Relaxed crystal structures

NiSiTeO6 (P312), relaxed in r2SCAN+U:
{"group": "P312", "cell": {"a": 4.852, "c": 4.445}, "sites": [["Ni", "1a", 0, 0, 0], ["Te", "1d", "1/3", "2/3", 0.5], ["Si", "1f", "2/3", "1/3", 0.5], ["O", "6l", 0.3695, 0.0194, 0.273]]}

Ba2NiTeO6 (C2/m), relaxed in r2SCAN+U:
{"group": "C2/m", "cell": {"a": 10.075, "b": 5.812, "c": 10.165, "beta": 109.83}, "sites": [["Ba", "4i", 0.1274, 0, 0.3796], ["Ba", "4i", 0.2802, 0, 0.8517], ["Ni", "4i", 0.4101, 0, 0.2181], ["Te", "2a", 0, 0, 0], ["Te", "2d", 0, 0.5, 0.5], ["O", "4i", 0.6144, 0, 0.3818], ["O", "8j", 0.3836, 0.2282, 0.375], ["O", "4i", 0.2013, 0, 0.0997], ["O", "8j", 0.9761, 0.2333, 0.125]]}

Ba2NiTeO6 (P-3m1), relaxed in r2SCAN+U:
{"group": "P-3m1", "cell": {"a": 5.79, "c": 14.236}, "sites": [["Ba", "2c", 0, 0, 0.25], ["Ba", "2d", "1/3", "2/3", 0.0981], ["Ba", "2d", "1/3", "2/3", 0.4111], ["Te", "1a", 0, 0, 0], ["Te", "2d", "1/3", "2/3", 0.6594], ["Ni", "1b", 0, 0, 0.5], ["Ni", "2d", "1/3", "2/3", 0.8495], ["O", "6i", 0.8434, 0.1566, 0.0785], ["O", "6i", 0.5151, 0.4849, 0.2554], ["O", "6i", 0.8262, 0.1738, 0.4159]]}
